Relaxed surfaces of AgBi15O8F32 (P1)

Miller indices refer to the conventional cell with roughly a = 11.9 Å, b = 8.0 Å, c = 8.0 Å, alpha = 95.0°, beta = 90.2°, gamma = 90.2°. A slab's termination, or an adsorbate's site, needn't be the most stable one. Unless it was free, the lattice is the bulk crystal's, which may come from another functional.

A (100) slab (1 Ag, 15 Bi, 32 F and 8 O atoms), relaxed in r2SCAN+rVV10 with the first 24 atoms held:
56
Lattice="8.0519 0 0 -0.7219 8.0106 0 0 0 25.8207" pbc="T T F"
F 4.945 2.293 10.901
F 0.128 3.253 10.926
F 3.667 7.2 10.872
F 0.608 6.305 10.972
Bi 2.9 1.19 11.22
Bi 6.715 5.303 11.19
Bi 2.809 4.993 11.302
Bi 7.117 1.098 11.389
F 0.936 1.162 12.635
F 2.899 3.015 12.648
F 4.603 5.153 12.68
F 6.482 7.153 12.654
F 4.808 0.91 13.181
F 6.709 2.836 13.192
F 0.388 4.921 13.237
F 2.319 6.864 13.211
Bi 4.732 2.753 14.589
Bi 0.485 3.012 14.627
Bi 0.381 6.768 14.612
Bi 4.157 6.953 14.585
F 7.614 0.793 14.981
F 2.658 1.65 14.977
F 3.219 4.773 14.958
F 6.331 5.685 14.984
F 1.072 0.93 7.335
F 4.502 4.94 7.29
F 6.389 6.81 7.321
F 2.673 3.049 7.352
Bi 4.48 3.087 8.632
Bi 4.288 6.656 8.628
Ag -0.579 7.775 8.624
Bi 0.828 2.931 8.678
F 3.651 0.843 9.036
F 6.697 1.842 9.006
F 2.301 5.65 9.017
F 7.199 4.715 9.091
O 0.901 0.988 9.958
O 2.632 3.062 9.98
O 4.613 4.928 9.956
O 6.212 7.147 9.992
O 5.006 0.912 15.886
O 6.674 3.084 15.887
O 0.618 4.931 15.905
O 2.296 7.057 15.898
F 4.046 3.167 16.838
F 4.619 6.288 16.849
F 0.964 2.33 16.853
F -0.327 7.19 16.857
Bi 3.2 0.906 17.213
Bi 6.837 1.263 17.201
Bi 6.851 4.93 17.227
Bi 2.454 5.259 17.229
F 4.976 1.005 18.514
F 6.765 3.048 18.512
F 0.584 5.023 18.527
F 2.406 7.036 18.526

A (100) slab (1 Ag, 15 Bi, 32 F and 8 O atoms), relaxed in r2SCAN+rVV10 with the first 24 atoms held:
56
Lattice="8.0519 0 0 -0.7219 8.0106 0 0 0 25.8422" pbc="T T F"
F 4.742 6.291 10.849
F 1.071 2.307 10.865
F 4.14 3.157 10.854
F -0.225 7.177 10.871
Bi 6.963 1.221 11.205
Bi 3.226 0.934 11.254
Bi 6.934 5 11.289
Bi 2.626 5.167 11.258
F 5.055 1.084 12.639
F 6.935 3.033 12.639
F 0.714 4.964 12.63
F 2.64 7.004 12.624
F 1.073 0.878 13.176
F 2.712 2.982 13.187
F 4.485 4.941 13.163
F 6.442 6.787 13.184
Bi 0.756 3.022 14.585
Bi 4.537 3.051 14.598
Bi 4.204 6.733 14.564
Ag -0.525 7.74 14.56
F 3.638 0.815 14.972
F 6.714 1.842 15.021
F 7.218 4.717 14.998
F 2.302 5.661 14.964
F 5.003 0.915 7.339
F 6.79 2.972 7.339
F 0.617 4.926 7.332
F 2.415 6.948 7.331
Bi 4.907 2.699 8.626
Bi 0.52 3.051 8.634
Bi 0.538 6.706 8.635
Bi 4.191 7.022 8.631
F 7.69 0.789 9.003
F 2.762 1.63 8.997
F 3.33 4.784 8.971
F 6.444 5.664 8.994
O 5.088 0.888 9.961
O 6.751 3.053 9.963
O 0.706 4.899 9.952
O 2.382 7.041 9.961
O 0.912 0.956 15.889
O 2.652 3.062 15.889
O 4.649 4.934 15.869
O 6.297 7.166 15.952
F 3.697 7.194 16.843
F 4.944 2.257 16.877
F 0.139 3.243 16.884
Bi 2.871 1.231 17.16
Bi 6.673 5.313 17.154
F 0.638 6.217 17.162
Bi 7.206 1.01 17.336
Bi 2.921 4.909 17.292
F 0.955 1.081 18.515
F 2.867 2.973 18.518
F 4.696 4.993 18.524
F 6.381 7.133 18.503

A (11-1) slab (3 Ag, 45 Bi, 96 F and 24 O atoms), relaxed in r2SCAN+rVV10 with the first 64 atoms held:
168
Lattice="10.8581 0 0 5.3658 13.2497 0 0 0 29.8095" pbc="T T F"
F 8.493 2.74 11.887
F 2.93 2.767 11.882
F 5.707 9.357 11.923
F 11.161 9.373 11.904
F 7.8 5.114 12.558
F 2.5 5.186 12.582
F 5.067 11.761 12.622
F 10.522 11.779 12.619
Bi 11.05 5.898 12.979
Bi 5.592 5.879 13.136
Bi 8.313 12.512 13.162
Bi 13.668 12.485 13.187
F 11.327 3.481 13.279
F 5.744 3.477 13.401
F 8.481 10.124 13.42
F 13.883 10.124 13.435
F 12.361 7.606 13.627
F 6.922 7.652 13.617
F 9.648 1.03 13.693
F 9.666 7.644 13.661
F 1.497 1.061 13.758
F 4.157 1.074 13.804
F 6.963 1.088 13.845
F 4.194 7.705 13.798
Bi 2.753 3.421 14.142
Bi 7.819 3.419 14.186
Bi 5.238 10.123 14.311
Bi 10.699 10.152 14.319
O 9.521 5.189 14.681
O 4.054 5.195 14.786
O 6.775 11.833 14.822
O 12.195 11.846 14.837
O 12.206 5.244 14.911
O 6.778 5.276 14.968
O 9.489 11.934 15.018
O 14.911 11.929 15.024
Bi 0.179 0.324 15.507
Bi 2.848 6.97 15.535
Bi 5.597 0.406 15.553
Bi 8.459 6.959 15.583
Ag 10.804 4.199 15.778
F 9.341 9.473 16.05
F 4.044 2.817 16.079
F 6.686 2.789 16.078
F 3.93 9.435 16.1
F 9.369 2.895 16.245
F 6.635 9.49 16.187
F 12.078 9.499 16.162
F 1.385 2.901 16.273
F 2.438 0.401 16.429
F 5.043 7.022 16.361
F 10.51 7.1 16.359
F 7.856 0.395 16.453
Bi 5.326 4.657 16.621
Bi 7.998 11.321 16.656
Bi 13.384 11.305 16.717
F 3.071 5.367 17.215
F 8.365 5.393 17.21
F 5.738 12 17.232
F 11.143 11.984 17.251
F 5.137 1.138 17.95
F 10.592 1.156 17.947
F 13.236 7.741 17.886
F 7.935 7.813 17.91
F 2.259 2.394 7.189
F 7.926 2.439 7.219
F 10.507 9.035 7.285
F 5.107 9.097 7.274
Bi 5.652 3.176 7.743
F 5.84 0.932 7.864
F 11.04 0.893 8.013
Bi 11.012 3.311 7.955
F 13.901 7.564 7.985
Bi 8.256 9.78 7.985
Bi 13.697 9.813 7.952
F 8.427 7.535 8.055
F 6.909 4.87 8.334
F 4.289 4.962 8.394
F 12.225 5.033 8.451
F 9.617 5.093 8.541
F 9.468 11.609 8.495
F 14.908 11.647 8.464
F 6.837 11.698 8.475
F 12.304 11.67 8.512
Bi 2.289 0.837 8.817
Bi 8.158 0.899 8.848
Bi 10.626 7.513 8.941
Bi 5.208 7.553 8.911
O 4.079 2.544 9.323
O 9.449 2.606 9.482
O 6.754 9.219 9.523
O 12.2 9.197 9.507
O 6.743 2.575 9.608
O 1.304 2.621 9.657
O 4.044 9.283 9.695
O 9.482 9.262 9.723
Bi 8.258 4.459 10.235
Bi 5.534 11.045 10.219
Bi 10.968 10.986 10.187
Bi 3.063 4.389 10.28
Ag 5.316 1.519 10.436
F 3.859 6.811 10.621
F 1.188 0.157 10.663
F 9.393 0.243 10.74
F 9.301 6.761 10.714
F 6.602 6.883 10.809
F 6.779 0.23 10.888
F 3.851 0.255 10.854
F 12.007 6.898 10.86
F 5.099 4.443 11.016
F 10.446 4.371 11.044
F 7.749 10.991 11.117
F 13.224 10.984 11.107
Bi 10.69 2.042 11.405
Bi 13.369 8.68 11.415
Bi 7.891 8.653 11.482
Bi 5.713 8.517 18.4
Bi 8.451 1.888 18.549
Bi 11.064 8.497 18.473
Bi 2.96 1.849 18.551
F 5.884 6.107 18.592
F 11.182 6.095 18.708
F 8.471 12.742 18.733
F 13.936 12.716 18.728
F 7.069 10.215 18.899
F 12.453 10.245 18.855
F 4.316 3.614 19.005
F 9.688 3.639 19.172
F 7.014 3.687 19.216
F 4.434 10.3 19.245
F 9.744 10.357 19.214
F 1.592 3.683 19.312
Bi 8.28 6.017 19.586
Bi 13.27 6.015 19.574
Bi 5.272 12.675 19.709
Bi 10.697 12.662 19.714
O 4.038 7.796 20.099
O 1.421 1.219 20.204
O 6.86 1.209 20.181
O 9.51 7.857 20.153
O 6.794 7.907 20.278
O 12.194 7.882 20.275
O 4.122 1.289 20.388
O 9.56 1.262 20.394
Bi 5.696 2.931 20.949
Bi 11.107 2.983 21.01
Bi 8.407 9.57 20.997
Ag 5.402 6.786 21.078
Bi 13.897 9.532 21.108
F 9.6 5.471 21.31
F 12.153 5.452 21.413
F 14.804 12.043 21.384
F 6.724 12.103 21.421
F 9.352 12.064 21.378
F 12.163 12.124 21.419
F 4.017 5.469 21.528
F 6.874 5.498 21.482
F 10.566 9.621 21.753
F 2.433 2.922 21.925
F 7.882 2.92 21.869
Bi 2.578 0.685 21.968
Bi 8.036 0.673 21.951
Bi 10.875 7.4 21.97
F 4.818 9.294 22.161
F 5.81 1.406 22.595
F 11.239 1.371 22.627
F 8.589 8.161 22.631
F 12.984 8.315 22.706

A (1-11) slab (3 Ag, 45 Bi, 96 F and 24 O atoms), relaxed in r2SCAN+rVV10 with the first 64 atoms held:
168
Lattice="10.8581 0 0 5.3527 13.3226 0 0 0 29.8011" pbc="T T F"
F 4.96 10.524 11.912
F 2.35 3.788 11.965
F 7.791 3.81 11.956
F 10.427 10.572 11.973
F 5.821 8.179 12.529
F 3.046 1.415 12.628
F 8.447 1.403 12.637
F 11.096 8.079 12.599
Bi 13.172 7.416 13.024
Bi 8.106 7.452 12.999
Bi 5.264 0.714 13.19
Bi 10.661 0.702 13.162
F 13.153 9.736 13.403
F 5.086 3.049 13.471
F 10.489 3.037 13.459
F 7.852 9.759 13.474
F 9.397 5.54 13.679
F 12.039 5.525 13.655
F 9.259 12.244 13.686
F 14.705 12.181 13.686
F 3.864 5.455 13.84
F 6.552 12.144 13.782
F 11.995 12.17 13.774
F 6.738 5.436 13.862
Bi 5.545 9.87 14.282
Bi 8.233 3.019 14.376
Bi 2.877 3.055 14.383
Bi 10.945 9.732 14.361
Ag 5.299 6.611 14.603
O 4.015 8.082 14.737
O 1.339 1.32 14.836
O 9.407 8.001 14.804
O 6.759 1.316 14.856
O 6.7 7.932 14.918
O 4.053 1.224 15.035
O 9.475 1.216 15.035
O 12.13 7.906 14.978
Bi 10.679 6.212 15.476
Bi 7.915 12.868 15.527
Bi 13.301 12.809 15.551
F 6.855 10.377 16.037
F 9.578 3.691 16.116
F 12.275 10.411 16.068
F 15.019 10.372 16.088
F 4.087 3.629 16.217
F 12.285 3.659 16.18
F 9.547 10.299 16.219
F 6.893 3.604 16.253
F 2.86 6.183 16.418
F 8.423 6.162 16.4
F 5.656 12.815 16.417
F 11.06 12.79 16.415
Bi 10.967 1.817 16.64
Bi 5.528 1.83 16.733
Bi 13.812 8.424 16.694
Bi 8.201 8.468 16.673
F 10.396 7.839 17.211
F 2.368 1.125 17.255
F 7.786 1.103 17.264
F 5.005 7.887 17.272
F 11.257 5.494 17.828
F 5.674 5.394 17.898
F 8.377 12.041 17.936
F 13.834 12.053 17.926
F 11.192 10.955 7.198
F 3.003 4.143 7.34
F 8.495 4.198 7.333
F 5.506 10.783 7.28
Bi 7.657 10.13 7.876
Bi 13.476 10.168 7.935
F 7.595 12.347 7.942
Bi 10.681 3.424 8.002
Bi 5.214 3.468 7.984
F 5.043 5.681 8.078
F 13.249 12.392 8.058
F 10.55 5.689 8.151
F 6.622 8.234 8.443
F 1.188 1.515 8.538
F 6.647 1.508 8.492
F 4.042 1.586 8.495
F 9.448 1.59 8.493
F 9.224 8.158 8.51
F 3.881 8.262 8.467
F 12.189 8.193 8.591
Bi 11.027 12.575 8.859
Bi 2.829 5.676 9.029
Bi 8.378 5.726 9.04
Bi 5.509 12.457 9.049
Ag 10.664 9.3 9.235
O 9.341 10.733 9.385
O 6.753 3.999 9.544
O 12.188 3.981 9.564
O 12.065 10.62 9.618
O 14.776 10.705 9.558
O 6.628 10.619 9.672
O 4.044 3.94 9.761
O 9.478 3.91 9.753
Bi 2.528 2.137 10.249
Bi 7.987 2.186 10.215
Bi 5.214 8.808 10.201
F 12.322 13.055 10.596
F 4.192 6.424 10.72
F 9.644 12.987 10.741
F 6.851 13.099 10.681
F 9.553 6.316 10.848
F 6.894 6.326 10.878
F 12.379 6.251 10.945
F 15.017 12.973 10.923
F 5.732 2.199 11.122
F 11.156 2.161 11.133
F 8.258 8.905 11.108
F 13.838 8.881 11.118
Bi 5.6 4.514 11.411
Bi 11.003 4.52 11.507
Bi 8.416 11.12 11.458
Bi 13.663 11.175 11.486
Bi 2.676 4.788 18.353
Bi 7.706 4.775 18.35
Bi 10.53 11.347 18.51
Bi 5.139 11.365 18.514
F 5.092 0.363 18.725
F 10.527 0.379 18.727
F 7.723 7.088 18.654
F 13.32 7.083 18.746
F 6.606 2.871 18.989
F 9.211 9.524 18.964
F 14.615 9.597 18.971
F 1.302 2.775 19.142
F 3.98 2.87 19.064
F 9.278 2.765 19.217
F 11.917 9.444 19.217
F 6.521 9.51 19.151
Bi 5.488 7.131 19.733
Bi 10.957 7.238 19.692
Bi 2.84 0.431 19.761
Bi 8.323 0.433 19.756
Ag 10.724 3.928 19.932
O 3.985 5.323 20.137
O 9.377 5.344 20.087
O 12.133 5.251 20.248
O 12.141 11.942 20.173
O 6.692 11.969 20.179
O 6.676 5.295 20.272
O 9.422 11.891 20.368
O 14.859 11.881 20.362
Bi 5.334 3.539 20.912
Bi 7.789 10.138 20.943
Bi 13.305 10.212 20.944
F 12.344 7.668 21.308
F 6.901 7.793 21.292
F 6.838 0.94 21.428
F 4.249 1.022 21.365
F 9.671 0.963 21.394
F 9.579 7.643 21.37
F 1.505 0.87 21.535
F 4.109 7.555 21.528
F 3.069 3.522 21.799
F 5.652 10.184 21.777
F 11.132 10.199 21.841
Bi 2.871 5.686 21.944
Bi 10.935 12.451 21.924
F 7.598 3.611 21.99
Bi 8.335 5.64 21.989
Bi 5.517 12.488 21.961
F 10.208 4.854 22.551
F 5.005 5.103 22.567
F 7.715 11.638 22.623
F 13.205 11.714 22.596

A (001) slab (2 Ag, 30 Bi, 64 F and 16 O atoms), relaxed in r2SCAN+rVV10 with the first 45 atoms held:
112
Lattice="8.0431 0 0 0.0132 11.8845 0 0 0 28.8962" pbc="T T F"
Bi 0.925 1.228 11.411
Bi 4.923 7.217 11.442
F 2.743 2.655 11.586
F 6.752 8.582 11.634
Bi 4.72 1.308 11.662
Bi 0.654 7.211 11.66
F 4.465 4.961 12.084
F 0.498 10.926 12.093
F 6.841 0.869 12.712
F 2.785 6.802 12.766
Bi 6.552 4.577 13.21
Bi 2.645 10.542 13.185
Bi 6.342 10.509 13.185
F 0.475 3.173 13.304
F 4.531 9.106 13.291
Bi 2.317 4.58 13.406
F 1.84 0.89 13.544
F 4.719 2.669 13.476
O 0.455 5.884 13.512
F 0.639 8.58 13.507
O 4.516 11.826 13.453
F 5.853 6.789 13.647
F 1.245 10.947 15.249
F 5.094 4.958 15.266
O 6.583 11.858 15.28
F 2.222 3.165 15.371
O 2.456 5.87 15.371
Bi 0.604 7.129 15.407
F 6.195 9.108 15.406
F 6.542 2.625 15.527
Bi 4.679 1.16 15.58
Bi 0.454 1.36 15.605
F 2.411 8.562 15.555
Bi 4.371 7.21 15.718
F 4.063 10.917 16.009
F 0.106 4.948 16.105
Ag 7.046 10.474 16.584
F 6.459 6.783 16.799
F 2.506 0.885 16.852
Bi 2.233 4.583 17.219
F 4.144 3.193 17.282
Bi 2.233 10.491 17.436
O 0.18 11.787 17.418
Bi 5.984 4.566 17.453
F 0.069 9.081 17.547
O 7.493 0.139 7.13
F 6.446 5.54 7.247
F 7.282 9.056 7.189
F 2.695 11.595 7.182
F 3.129 3.149 7.341
O 3.34 6.072 7.401
Bi 1.28 1.452 7.528
F 7.343 2.721 7.506
F 3.097 8.756 7.52
Bi 1.464 7.258 7.703
Bi 5.124 7.274 7.702
Bi 5.627 1.217 7.751
F 1.085 5.037 8.097
Ag 0.025 10.538 8.244
F 5.257 10.998 8.243
F 5.163 3.331 8.97
Bi 3.17 4.546 8.995
F 3.775 1.04 9.197
F 7.695 6.95 9.161
F 1.057 9.135 9.233
O 1.089 11.881 9.217
F 1.259 2.622 9.398
Bi 6.967 4.74 9.444
O 5.076 5.97 9.439
Bi 3.241 10.659 9.416
F 4.888 8.604 9.512
F 6.528 1.119 9.619
F 2.344 6.956 9.624
F 5.386 10.952 11.135
F 1.393 5.036 11.152
F 6.652 3.263 11.314
F 2.802 9.206 11.297
O 2.813 11.872 11.331
O 6.828 5.925 11.412
F 0.362 2.558 17.48
O 4.127 5.858 17.47
F 5.49 0.915 17.598
F 4.154 8.519 17.556
F 1.494 6.734 17.69
F 0.626 4.756 19.244
F 4.795 10.743 19.196
F 5.913 3.134 19.401
O 5.948 5.789 19.43
F 2.01 9.076 19.402
O 2.009 11.746 19.351
Bi 0.027 1.067 19.479
Bi 4.043 7.048 19.476
F 3.294 4.788 19.681
Bi 3.938 1.315 19.836
F 1.878 2.529 19.804
Bi 7.926 7.25 19.897
F 5.898 8.439 19.883
F 7.563 10.768 19.888
F 6.012 0.79 20.745
F 1.947 6.688 20.752
Bi 5.564 10.401 21.111
Bi 1.524 4.431 21.157
Bi 5.928 4.547 21.209
Bi 1.929 10.517 21.161
F 7.832 3.052 21.295
F 3.816 9.03 21.349
O 3.743 11.684 21.409
F 3.903 2.727 21.466
O 7.735 5.716 21.466
F 7.97 8.619 21.526
F 0.749 0.538 21.569
F 4.58 6.284 21.634
